Relaxed structures from a DFT study of interstitial H in amorphous In-Zn oxide (In:Zn = 5:1)

They can include metastable forms and reference structures, such as a clean host or a free molecule. Learned potentials proposed many of the starting structures, and made any amorphous part.

A periodic cell (HIn60O102Zn12, charge +1), relaxed in r2SCAN:
175
Lattice="13.3101 0 0 0 13.3101 0 0 0 13.3101" pbc="T T T"
O 1.877 4.648 0.037
O 4.303 7.181 0.02
O 12.112 12.624 0.025
In 2.651 8.692 0.241
In 12.917 10.555 0.232
O 6.671 0.328 0.517
In 5.627 2.259 0.548
In 9.845 2.534 0.519
O 2.961 12.684 0.541
In 7.945 5.176 0.762
Zn 11.171 6.728 0.799
O 0.22 1.868 0.944
O 8.237 8.867 0.853
O 9.674 11.925 0.924
O 3.497 2.298 0.988
In 5.81 8.454 0.951
In 13.29 3.924 1.164
In 3.506 5.532 1.178
O 7.713 3.157 1.326
O 1.247 9.987 1.324
In 1.99 0.939 1.483
In 9.923 9.972 1.599
O 4.053 9.404 1.769
In 8.13 13.077 1.827
O 11.221 3.482 1.936
O 9.48 6.098 1.856
O 6.645 6.385 1.88
O 2.424 7.243 2.041
In 3.029 11.251 2.03
In 11.463 12.868 1.986
O 9.905 1.048 2.093
O 11.912 10.834 2.233
O 11.993 6.663 2.647
O 5.486 1.967 2.712
O 1.229 12.472 2.675
O 0.971 4.697 2.848
In 8.195 7.716 2.776
O 4.216 4.899 2.995
O 6.335 8.762 2.993
O 7.98 11.252 2.972
In 0.748 6.788 3.197
In 10.697 5.034 3.304
O 9.871 8.823 3.286
In 7.495 2.741 3.371
In 0.34 10.446 3.389
O 4.569 11.899 3.406
O 2.008 1.859 3.48
In 3.834 2.972 3.531
O 7.578 0.681 3.726
In 3.592 8.343 3.706
H 8.643 11.391 3.709
O 12.136 0.416 3.767
In 10.879 2.101 3.788
In 6.058 5.667 3.769
O 2.366 10.128 3.847
In 6.216 10.547 4.028
In 5.43 0.327 4.072
O 9.297 3.509 4.163
O 13.247 8.556 4.165
In 0.825 0.113 4.486
In 0.819 3.419 4.488
In 11.327 7.978 4.499
O 12.092 3.733 4.571
O 7.689 6.785 4.63
O 6.347 3.838 4.676
O 4.841 6.936 4.865
O 2.093 6.959 4.905
O 9.599 11.732 4.999
O 10.728 6.027 5.179
O 4.662 9.613 5.239
O 13.092 11.554 5.216
O 4.582 1.76 5.373
O 2.711 3.765 5.414
In 3.304 11.168 5.437
O 10.097 1.105 5.513
O 6.33 12.308 5.453
O 2.507 13.026 5.621
In 8.258 13.303 5.684
Zn 6.247 7.998 5.756
In 11.339 12.642 5.761
O 0.562 1.802 5.915
O 7.183 9.727 5.885
In 3.568 5.612 5.97
O 9.991 8.433 6.095
Zn 9.286 2.981 6.184
Zn 11.849 4.791 6.308
In 8.943 6.537 6.311
In 2.676 1.69 6.36
In 9.135 10.311 6.449
In 5.932 2.888 6.592
O 7.723 1.805 6.696
In 1.573 8.014 6.673
O 1.947 10.09 6.74
Zn 13.194 10.397 6.872
O 12.83 8.288 6.997
O 8.309 4.668 7.11
O 5.09 4.664 7.174
In 6.194 11.036 7.231
O 10.915 3.318 7.251
Zn 12.405 1.915 7.41
O 3.273 7.049 7.402
O 7.17 7.295 7.43
O 11.224 10.758 7.401
O 13.306 5.064 7.548
O 8.125 11.992 7.503
O 11.908 0.076 7.613
O 4.299 11.798 7.579
In 10.927 8.675 8.028
O 10.702 6.495 8.15
O 3.149 1.424 8.278
In 6.481 5.559 8.478
O 9.011 9.492 8.506
O 5.811 1.75 8.64
In 2.502 10.997 8.553
Zn 7.74 1.387 8.656
In 9.751 4.592 8.679
In 12.872 6.71 8.741
O 0.375 10.871 8.872
In 4.583 0.056 9.03
O 0.175 2.147 9.061
O 1.331 7.873 9.093
Zn 13.027 3.941 9.194
In 11.93 12.033 9.189
In 7.322 8.381 9.27
O 6.505 10.332 9.287
In 3.458 7.502 9.402
O 8.637 2.872 9.636
O 3.563 9.585 9.633
In 8.509 11.358 9.585
O 8.29 5.684 9.814
O 5.599 7.192 9.809
O 8.505 0.165 9.917
In 1.868 1.401 9.909
O 12.02 8.447 9.899
O 2.743 12.575 9.931
O 11.137 3.765 9.998
Zn 4.993 2.722 10.192
O 5.78 4.463 10.152
O 13.125 5.458 10.491
In 0.645 9.283 10.473
O 10.573 10.964 10.52
In 10.203 1.858 10.609
O 11.529 0.234 10.733
O 5.514 12.56 10.739
O 3.257 2.595 10.881
O 3.095 6.112 10.902
O 8.547 8.591 11.035
In 4.97 10.471 10.992
In 7.581 3.934 11.146
In 10.614 8.839 11.357
Zn 8.607 6.693 11.485
In 7.185 0.206 11.747
In 5.054 5.921 11.669
O 0.414 10.954 11.677
O 1.345 0.674 11.794
O 6.373 2.226 11.78
In 11.318 4.84 11.768
O 8.216 11.548 11.768
In 1.217 6.036 11.905
In 2.236 12.077 11.98
O 10.446 6.795 12.179
O 1.098 8.082 12.226
In 10.212 12.354 12.162
O 7.093 5.831 12.31
O 3.297 10.325 12.295
O 9.264 0.999 12.41
In 12.79 1.075 12.385
O 11.491 2.674 12.391
O 6.007 9.36 12.393
O 9.248 4.167 12.543
Zn 7.843 9.803 12.495
Zn 3.108 3.245 12.624
O 4.788 4.332 13.176
O 12.576 5.496 13.307
O 11.201 9.387 13.261

A periodic cell (HIn60O102Zn12, charge +1), relaxed in HSE06:
175
Lattice="13.3101 0 0 0 13.3101 0 0 0 13.3101" pbc="T T T"
O 1.886 4.686 0.034
O 12.549 5.452 0.013
O 4.306 7.207 0.032
O 12.09 12.65 0.045
In 2.635 8.714 0.246
In 12.908 10.592 0.246
O 6.689 0.325 0.51
In 5.632 2.231 0.542
In 9.855 2.524 0.522
O 2.905 12.648 0.54
O 3.543 2.215 0.839
In 7.929 5.156 0.77
Zn 11.142 6.64 0.82
O 8.24 8.868 0.845
O 0.298 1.902 0.897
O 9.659 11.929 0.945
In 5.778 8.5 0.956
In 13.307 3.925 1.17
In 3.515 5.554 1.168
O 7.689 3.153 1.34
O 1.221 9.991 1.332
In 2.039 0.956 1.486
In 9.914 9.969 1.569
O 4.018 9.418 1.778
In 8.118 13.078 1.837
O 9.467 6.052 1.874
O 6.654 6.374 1.892
O 11.231 3.451 1.951
In 11.421 12.856 1.997
O 9.888 1.049 2.098
O 2.419 7.245 2.065
In 3.003 11.259 2.056
O 11.903 10.836 2.235
O 5.451 1.947 2.718
O 11.986 6.629 2.664
O 1.24 12.491 2.683
In 8.176 7.71 2.751
O 0.944 4.706 2.861
O 4.22 4.895 2.968
O 6.336 8.779 2.969
O 7.945 11.275 2.992
In 0.742 6.79 3.209
O 9.859 8.801 3.235
In 10.703 4.996 3.317
In 7.482 2.736 3.371
In 0.318 10.439 3.395
O 4.572 11.9 3.398
O 2.075 1.897 3.458
In 3.898 3.006 3.629
O 12.132 0.41 3.75
O 7.561 0.689 3.73
In 3.555 8.344 3.713
H 8.611 11.398 3.719
In 10.879 2.085 3.798
In 6.043 5.679 3.766
O 2.334 10.132 3.859
In 6.194 10.546 4.03
In 5.418 0.319 4.078
O 13.201 8.549 4.144
O 9.291 3.481 4.163
In 11.29 7.954 4.449
In 0.818 0.103 4.478
In 0.842 3.404 4.469
O 12.11 3.708 4.581
O 6.3 3.829 4.645
O 7.674 6.797 4.623
O 4.824 6.928 4.871
O 2.083 6.982 4.921
O 9.588 11.721 5.018
O 10.715 6.016 5.17
O 4.634 9.607 5.2
O 13.089 11.56 5.215
O 4.595 1.754 5.403
O 2.721 3.779 5.434
In 3.287 11.152 5.446
O 10.098 1.079 5.511
O 6.328 12.313 5.453
O 2.525 13.02 5.573
In 8.254 13.303 5.681
Zn 6.252 7.991 5.751
In 11.328 12.615 5.771
O 0.593 1.785 5.879
O 7.153 9.738 5.9
In 3.573 5.619 6.001
O 9.992 8.429 6.074
Zn 9.298 2.972 6.192
Zn 11.856 4.792 6.314
In 8.938 6.536 6.294
In 2.68 1.658 6.354
In 9.119 10.297 6.45
In 5.941 2.89 6.601
O 7.721 1.808 6.696
In 1.576 8.017 6.69
O 1.956 10.087 6.766
Zn 13.201 10.407 6.896
O 12.86 8.298 7.045
O 8.339 4.681 7.113
O 5.131 4.675 7.172
In 6.206 11.066 7.241
O 10.927 3.317 7.257
Zn 12.416 1.896 7.409
O 3.234 7.023 7.435
O 7.186 7.29 7.435
O 11.23 10.748 7.397
O 8.133 11.992 7.494
O 11.922 0.055 7.604
O 13.304 5.103 7.559
O 4.308 11.795 7.583
In 10.93 8.669 8.007
O 10.72 6.506 8.163
O 3.133 1.372 8.263
In 6.504 5.566 8.497
O 9.022 9.491 8.493
O 5.795 1.743 8.64
In 2.518 10.976 8.578
Zn 7.731 1.4 8.671
In 9.772 4.597 8.679
In 12.883 6.732 8.764
O 0.386 10.886 8.898
In 4.58 0.046 9.034
O 0.208 2.179 9.021
Zn 13.035 3.964 9.187
O 1.342 7.892 9.153
In 11.931 12.035 9.19
In 7.322 8.404 9.251
O 6.533 10.35 9.285
In 3.477 7.518 9.414
O 3.648 9.584 9.589
In 8.516 11.367 9.582
O 8.667 2.86 9.652
O 8.31 5.65 9.821
O 5.626 7.195 9.805
O 8.467 0.152 9.922
In 1.868 1.409 9.891
O 12.005 8.463 9.902
O 2.765 12.554 9.934
O 11.145 3.782 10.01
Zn 4.993 2.741 10.192
O 5.806 4.469 10.161
O 13.143 5.472 10.505
In 0.612 9.284 10.504
O 10.561 10.989 10.493
In 10.22 1.867 10.637
O 11.524 0.239 10.731
O 5.514 12.56 10.74
O 3.233 2.634 10.831
O 3.135 6.133 10.903
O 8.543 8.578 11.018
In 4.968 10.491 10.996
In 7.597 3.92 11.149
In 10.598 8.843 11.345
Zn 8.619 6.68 11.477
In 7.191 0.198 11.743
O 1.305 0.639 11.723
In 5.078 5.925 11.68
O 0.41 10.945 11.7
O 6.385 2.225 11.784
In 11.326 4.839 11.77
O 8.233 11.546 11.77
In 1.259 6.045 11.879
In 2.223 12.072 11.969
O 10.456 6.799 12.186
O 1.106 8.068 12.239
O 3.264 10.307 12.246
In 10.21 12.35 12.164
O 7.111 5.814 12.316
O 9.275 0.994 12.411
In 12.797 1.073 12.397
O 11.491 2.657 12.391
O 5.989 9.415 12.421
Zn 7.837 9.795 12.478
Zn 3.117 3.278 12.587
O 9.251 4.15 12.561
O 4.779 4.364 13.168
O 11.163 9.513 13.196

A periodic cell (HIn60O102Zn12, charge +1), relaxed in r2SCAN:
175
Lattice="13.3101 0 0 0 13.3101 0 0 0 13.3101" pbc="T T T"
O 1.917 4.651 0.01
O 12.566 5.557 0.005
O 4.373 7.185 0.013
O 11.061 9.213 0.124
O 12.104 12.637 0.128
In 2.612 8.714 0.247
O 3.617 1.788 0.349
In 12.759 10.462 0.383
O 6.69 0.37 0.465
In 5.772 2.323 0.494
In 9.874 2.492 0.518
O 2.814 12.611 0.504
In 8.046 5.164 0.737
Zn 11.201 6.955 0.745
O 8.042 8.784 0.832
O 0.338 1.924 0.914
In 5.805 8.541 0.9
O 9.681 11.941 0.904
In 13.293 3.959 1.102
In 3.539 5.569 1.176
O 7.742 3.144 1.309
O 1.176 9.985 1.406
In 1.98 0.906 1.585
O 4.039 9.499 1.651
In 9.569 10.071 1.74
O 9.557 6.133 1.813
In 8.059 13.017 1.835
O 11.248 3.469 1.925
O 6.708 6.208 1.942
O 2.486 7.289 1.995
O 9.868 1.043 2.122
In 2.974 11.251 2.075
In 11.375 12.814 2.073
O 11.851 10.788 2.364
O 5.367 1.989 2.621
O 12.043 6.788 2.627
O 7.775 11.137 2.641
O 0.964 4.733 2.79
In 8.127 7.609 2.765
O 1.263 12.492 2.756
O 4.193 4.974 3.021
O 6.127 8.601 3.029
In 0.798 6.822 3.116
In 10.76 5.063 3.246
In 7.496 2.758 3.349
O 9.75 8.771 3.281
O 2.189 1.968 3.409
O 4.506 11.909 3.419
In 0.336 10.426 3.466
O 7.513 0.709 3.687
In 3.78 8.36 3.662
O 12.154 0.442 3.77
In 10.891 2.13 3.78
In 4.017 3.094 3.795
In 6.046 5.681 3.846
O 2.383 10.055 3.882
In 5.395 0.333 4.031
In 6.302 10.542 3.962
O 9.286 3.541 4.131
In 0.869 3.431 4.407
In 11.302 8 4.399
O 13.302 8.527 4.365
O 12.134 3.762 4.541
In 0.791 0.088 4.561
O 6.21 3.765 4.635
O 7.715 6.762 4.677
O 2.197 6.92 4.747
O 4.875 6.933 5.014
O 9.677 11.75 4.999
O 10.756 6.045 5.113
O 4.728 9.663 5.23
O 13.095 11.556 5.265
O 4.611 1.724 5.439
In 3.351 11.195 5.42
O 6.343 12.3 5.387
O 10.103 1.136 5.495
O 2.71 3.789 5.475
O 2.515 13.044 5.617
In 8.276 13.272 5.596
Zn 6.336 8 5.778
O 7.244 9.727 5.842
In 11.339 12.668 5.808
O 0.582 1.831 5.854
In 3.534 5.653 6.068
O 10.09 8.471 6.076
Zn 9.284 2.98 6.161
Zn 11.866 4.837 6.288
In 9.027 6.544 6.346
In 1.474 8.126 6.258
In 2.667 1.694 6.37
In 9.185 10.322 6.415
O 7.736 1.776 6.652
In 5.959 2.872 6.656
O 1.929 10.131 6.709
Zn 13.21 10.447 6.99
O 8.291 4.643 7.094
O 10.934 3.335 7.207
O 5.097 4.671 7.193
O 12.943 8.312 7.206
In 6.218 11.041 7.17
Zn 12.402 1.945 7.381
O 2.885 7.027 7.424
O 7.23 7.297 7.447
O 11.273 10.758 7.489
O 4.317 11.803 7.532
O 8.149 12.004 7.458
O 11.966 0.088 7.638
O 13.284 5.098 7.566
O 10.618 6.476 8.026
In 10.941 8.64 8.056
O 3.172 1.393 8.265
In 6.535 5.551 8.472
O 9.031 9.494 8.485
Zn 7.795 1.338 8.603
O 5.851 1.725 8.622
In 2.538 10.923 8.552
In 9.781 4.568 8.651
In 13.063 6.768 8.763
In 4.595 0.033 8.998
O 0.224 2.186 8.974
O 0.425 10.87 8.988
Zn 13.029 3.958 9.195
In 7.299 8.429 9.244
O 6.548 10.393 9.249
In 11.956 12.03 9.232
In 3.456 7.488 9.373
O 3.804 9.546 9.397
O 8.679 2.835 9.588
O 1.378 7.822 9.551
In 8.541 11.354 9.553
O 8.321 5.631 9.813
O 5.614 7.173 9.774
O 8.546 0.144 9.895
In 1.861 1.369 9.86
O 11.984 8.408 9.941
O 2.763 12.517 9.92
O 11.152 3.759 10.007
Zn 5.026 2.712 10.149
O 5.803 4.459 10.149
O 13.138 5.444 10.5
In 10.245 1.859 10.603
O 10.592 10.942 10.569
In 0.565 9.303 10.65
O 5.506 12.586 10.732
O 11.561 0.226 10.757
O 3.262 2.595 10.77
O 3.151 6.086 10.927
In 4.92 10.514 10.909
O 8.51 8.598 11.027
In 7.632 3.912 11.101
Zn 8.585 6.695 11.442
In 10.585 8.842 11.408
In 7.213 0.197 11.711
O 1.299 0.628 11.708
O 6.423 2.23 11.715
In 5.101 5.922 11.662
In 11.332 4.859 11.777
O 0.201 10.946 11.815
O 8.235 11.554 11.76
In 1.239 6.094 11.869
In 2.073 12.01 11.937
O 3.07 10.195 12.019
O 10.412 6.782 12.131
In 10.233 12.361 12.171
O 7.112 5.79 12.312
O 5.932 9.48 12.35
O 9.296 1.006 12.38
In 12.803 1.051 12.449
O 11.546 2.68 12.418
Zn 3.114 3.365 12.45
O 0.959 8.063 12.438
Zn 7.79 9.819 12.448
O 9.28 4.125 12.529
H 3.629 0.946 13.167
O 4.763 4.262 13.231

A periodic cell (HIn60O102Zn12, charge +1), relaxed in HSE06:
175
Lattice="13.3101 0 0 0 13.3101 0 0 0 13.3101" pbc="T T T"
O 1.947 4.686 0.02
O 12.559 5.479 0.011
O 4.394 7.196 0.028
O 12.076 12.672 0.133
In 2.59 8.741 0.258
O 3.636 1.78 0.362
In 12.745 10.536 0.377
O 6.69 0.366 0.459
In 5.781 2.312 0.5
In 9.887 2.478 0.523
O 2.792 12.631 0.499
O 0.389 1.949 0.848
In 8.023 5.129 0.754
Zn 11.172 6.738 0.79
O 8.006 8.781 0.823
In 5.778 8.604 0.892
O 9.654 11.979 0.933
In 0.01 3.948 1.135
In 3.568 5.592 1.178
O 7.736 3.124 1.323
O 1.153 10.012 1.388
In 1.98 0.921 1.593
O 4.009 9.524 1.647
In 9.521 10.082 1.685
O 9.539 6.059 1.844
In 8.037 13.022 1.843
O 11.268 3.443 1.942
O 6.727 6.168 1.98
O 2.489 7.299 2.019
O 9.857 1.056 2.136
In 2.961 11.278 2.076
In 11.338 12.816 2.08
O 11.863 10.816 2.362
O 5.371 1.98 2.631
O 12.042 6.731 2.63
O 7.741 11.141 2.634
In 8.104 7.602 2.748
O 0.945 4.74 2.821
O 1.283 12.525 2.759
O 4.204 4.966 3.012
O 6.109 8.605 3.004
In 0.799 6.823 3.136
O 9.754 8.745 3.185
In 10.761 5.013 3.28
O 2.198 2.01 3.385
In 7.504 2.746 3.355
O 4.508 11.921 3.408
In 0.319 10.413 3.456
O 7.509 0.706 3.696
In 3.759 8.369 3.654
O 12.154 0.435 3.757
In 10.896 2.106 3.8
In 4.021 3.096 3.781
In 6.044 5.675 3.864
O 2.359 10.073 3.868
In 5.394 0.332 4.037
In 6.283 10.542 3.958
O 9.294 3.506 4.144
In 11.268 7.984 4.349
O 13.258 8.518 4.323
In 0.88 3.427 4.421
In 0.777 0.066 4.568
O 12.145 3.737 4.565
O 6.228 3.762 4.628
O 7.708 6.781 4.677
O 2.184 6.944 4.771
O 4.863 6.926 5.009
O 9.663 11.738 5.026
O 10.743 6.043 5.104
O 4.699 9.661 5.183
O 13.094 11.553 5.257
O 4.614 1.734 5.43
In 3.335 11.186 5.409
O 6.343 12.303 5.384
O 10.108 1.105 5.504
O 2.722 3.796 5.477
O 2.526 13.038 5.585
In 8.275 13.268 5.601
O 0.612 1.813 5.838
Zn 6.335 7.992 5.775
In 11.329 12.629 5.824
O 7.208 9.737 5.854
O 10.086 8.477 6.037
In 3.547 5.649 6.08
Zn 9.291 2.961 6.178
Zn 11.851 4.846 6.304
In 9.021 6.543 6.344
In 1.496 8.115 6.301
In 2.682 1.674 6.356
In 9.161 10.305 6.416
In 5.961 2.872 6.647
O 7.729 1.772 6.658
O 1.945 10.122 6.72
Zn 13.22 10.444 6.997
O 8.296 4.648 7.11
O 10.937 3.333 7.222
O 5.127 4.672 7.191
O 12.966 8.305 7.217
In 6.226 11.068 7.178
Zn 12.413 1.925 7.391
O 2.901 7.008 7.445
O 7.232 7.29 7.453
O 11.284 10.745 7.475
O 4.326 11.8 7.539
O 8.15 11.998 7.454
O 11.984 0.065 7.627
O 13.262 5.143 7.586
O 10.57 6.489 8.001
In 10.946 8.631 8.019
O 3.15 1.361 8.251
In 6.553 5.551 8.485
O 9.042 9.49 8.468
Zn 7.771 1.355 8.624
O 5.824 1.728 8.617
In 2.545 10.921 8.56
In 9.78 4.571 8.653
In 13.095 6.792 8.792
In 4.585 0.031 9.001
O 0.241 2.217 8.963
O 0.432 10.876 8.993
Zn 13.022 3.981 9.189
In 7.31 8.435 9.228
O 6.564 10.388 9.24
In 11.957 12.026 9.225
In 3.481 7.5 9.38
O 3.805 9.553 9.413
In 8.541 11.361 9.547
O 8.7 2.825 9.61
O 1.401 7.85 9.557
O 8.339 5.607 9.836
O 5.636 7.177 9.772
O 8.491 0.131 9.901
In 1.865 1.398 9.852
O 11.982 8.414 9.927
O 2.78 12.505 9.919
O 11.15 3.783 10.013
Zn 5.029 2.731 10.157
O 5.828 4.468 10.162
O 13.165 5.461 10.517
O 10.57 10.975 10.517
In 10.248 1.862 10.632
O 11.544 0.225 10.746
In 0.564 9.304 10.661
O 5.505 12.585 10.725
O 3.256 2.612 10.77
O 3.192 6.105 10.923
In 4.91 10.532 10.912
O 8.524 8.568 11.003
In 7.646 3.903 11.111
In 10.583 8.862 11.379
Zn 8.619 6.676 11.461
O 1.263 0.606 11.649
In 7.212 0.187 11.712
O 6.436 2.232 11.727
In 5.129 5.929 11.673
In 11.343 4.849 11.773
O 0.227 10.943 11.817
O 8.244 11.543 11.761
In 1.294 6.087 11.854
In 2.08 12.021 11.928
O 3.08 10.219 12.039
O 10.452 6.803 12.177
In 10.223 12.338 12.177
O 7.132 5.78 12.326
O 5.92 9.505 12.342
O 9.299 0.992 12.384
In 12.799 1.046 12.43
O 11.527 2.654 12.401
O 0.995 8.04 12.424
Zn 7.784 9.792 12.405
Zn 3.134 3.36 12.471
O 9.286 4.119 12.551
H 3.647 0.923 13.214
O 4.777 4.265 13.239
O 10.959 9.512 13.304

A periodic cell (HIn60O102Zn12, charge +1), relaxed in r2SCAN:
175
Lattice="13.3101 0 0 0 13.3101 0 0 0 13.3101" pbc="T T T"
O 1.869 4.646 0.021
O 4.284 7.173 0.027
O 12.107 12.621 0.031
In 2.657 8.694 0.249
In 12.966 10.575 0.216
O 6.666 0.392 0.472
In 5.618 2.284 0.528
In 9.854 2.548 0.511
O 2.957 12.687 0.563
In 7.954 5.185 0.752
Zn 11.197 6.729 0.792
O 0.222 1.862 0.96
O 3.494 2.301 0.961
In 5.779 8.429 0.984
O 8.228 9.061 0.967
O 9.688 11.897 0.988
In 13.289 3.923 1.155
In 3.483 5.515 1.178
O 7.716 3.175 1.325
O 1.267 9.986 1.329
In 2.003 0.949 1.508
In 10.077 9.934 1.617
O 9.482 6.133 1.84
O 4.053 9.401 1.804
In 8.128 13.119 1.775
O 11.219 3.504 1.927
O 6.661 6.408 1.865
H 7.519 10.563 1.934
O 2.419 7.236 2.048
In 3.016 11.247 2.046
In 11.461 12.873 2
O 9.914 1.066 2.078
O 11.964 10.842 2.223
O 11.996 6.66 2.645
O 7.403 11.305 2.56
O 5.484 1.955 2.701
O 1.231 12.47 2.701
O 0.989 4.689 2.833
In 8.209 7.728 2.8
O 4.228 4.894 2.981
O 6.333 8.73 3.034
In 0.744 6.778 3.2
In 10.69 5.05 3.3
O 9.892 8.825 3.318
In 7.493 2.736 3.365
In 0.345 10.442 3.412
O 2.044 1.849 3.505
O 4.433 11.92 3.526
In 3.876 2.978 3.583
O 7.59 0.665 3.689
In 3.569 8.323 3.732
O 12.142 0.429 3.766
In 10.885 2.116 3.78
In 6.061 5.671 3.757
O 2.35 10.099 3.865
In 5.445 0.312 4.047
In 6.147 10.533 4.07
O 9.29 3.52 4.151
O 13.248 8.546 4.162
In 0.817 0.112 4.506
In 0.833 3.416 4.475
O 12.102 3.747 4.552
O 7.697 6.761 4.63
In 11.343 7.977 4.553
O 6.303 3.819 4.654
O 2.084 6.942 4.919
O 4.84 6.919 4.871
O 9.627 11.736 5.004
O 10.727 6.024 5.186
O 13.075 11.546 5.222
O 4.627 9.592 5.273
O 4.579 1.723 5.381
O 2.722 3.762 5.422
In 3.281 11.181 5.434
O 6.346 12.291 5.428
O 10.102 1.125 5.499
In 8.28 13.276 5.633
O 2.413 12.998 5.747
Zn 6.234 7.989 5.766
In 11.333 12.648 5.774
O 0.553 1.824 5.913
O 7.168 9.718 5.893
In 3.571 5.606 5.988
O 9.975 8.43 6.112
Zn 9.284 2.969 6.177
Zn 11.86 4.779 6.296
In 8.941 6.529 6.32
In 2.666 1.684 6.373
In 9.13 10.319 6.424
In 5.929 2.865 6.593
O 7.721 1.779 6.665
In 1.571 8.011 6.686
O 1.94 10.085 6.75
Zn 13.191 10.401 6.881
O 12.813 8.283 6.979
O 8.305 4.656 7.108
O 10.915 3.32 7.242
O 5.095 4.648 7.173
In 6.202 11.042 7.242
Zn 12.404 1.918 7.407
O 3.294 7.063 7.402
O 7.17 7.292 7.434
O 11.227 10.755 7.433
O 13.306 5.067 7.544
O 8.119 11.992 7.506
O 11.898 0.082 7.625
O 4.313 11.804 7.584
In 10.917 8.684 8.039
O 10.692 6.501 8.162
O 3.174 1.455 8.288
In 6.478 5.559 8.471
O 9 9.498 8.511
In 2.505 11.019 8.544
Zn 7.762 1.374 8.628
O 5.832 1.749 8.635
In 9.757 4.583 8.671
In 12.858 6.711 8.736
O 0.381 10.879 8.877
In 4.592 0.064 9.031
O 0.183 2.15 9.051
O 1.326 7.864 9.072
Zn 13.035 3.943 9.19
In 11.932 12.033 9.199
In 7.326 8.381 9.279
O 6.498 10.327 9.309
In 3.459 7.513 9.402
O 8.647 2.864 9.626
In 8.513 11.358 9.591
O 3.518 9.598 9.674
O 8.294 5.682 9.806
O 5.599 7.206 9.813
O 8.513 0.165 9.913
In 1.873 1.407 9.906
O 12.033 8.455 9.899
O 2.747 12.593 9.926
O 11.144 3.76 9.993
O 5.778 4.478 10.145
Zn 4.993 2.736 10.172
O 13.126 5.462 10.485
In 0.67 9.291 10.458
O 10.578 10.96 10.546
In 10.211 1.853 10.607
O 11.535 0.23 10.744
O 5.511 12.557 10.742
O 3.257 2.615 10.864
O 3.099 6.118 10.895
In 4.982 10.457 11.01
In 7.585 3.938 11.129
O 8.554 8.601 11.062
In 10.629 8.84 11.359
Zn 8.618 6.689 11.468
In 7.179 0.227 11.724
O 6.371 2.249 11.746
In 5.056 5.926 11.669
O 0.455 10.968 11.667
O 1.357 0.684 11.797
In 11.325 4.841 11.759
O 8.217 11.562 11.782
In 1.221 6.045 11.894
In 2.272 12.095 11.982
O 10.449 6.798 12.175
O 1.116 8.093 12.213
In 10.208 12.354 12.187
O 7.099 5.84 12.303
O 3.332 10.345 12.337
O 9.274 0.998 12.417
In 12.8 1.071 12.394
O 11.506 2.678 12.391
O 6.016 9.33 12.423
O 9.254 4.172 12.53
Zn 7.843 9.818 12.511
Zn 3.099 3.243 12.608
O 4.786 4.339 13.169
O 12.584 5.5 13.297
O 11.277 9.348 13.263
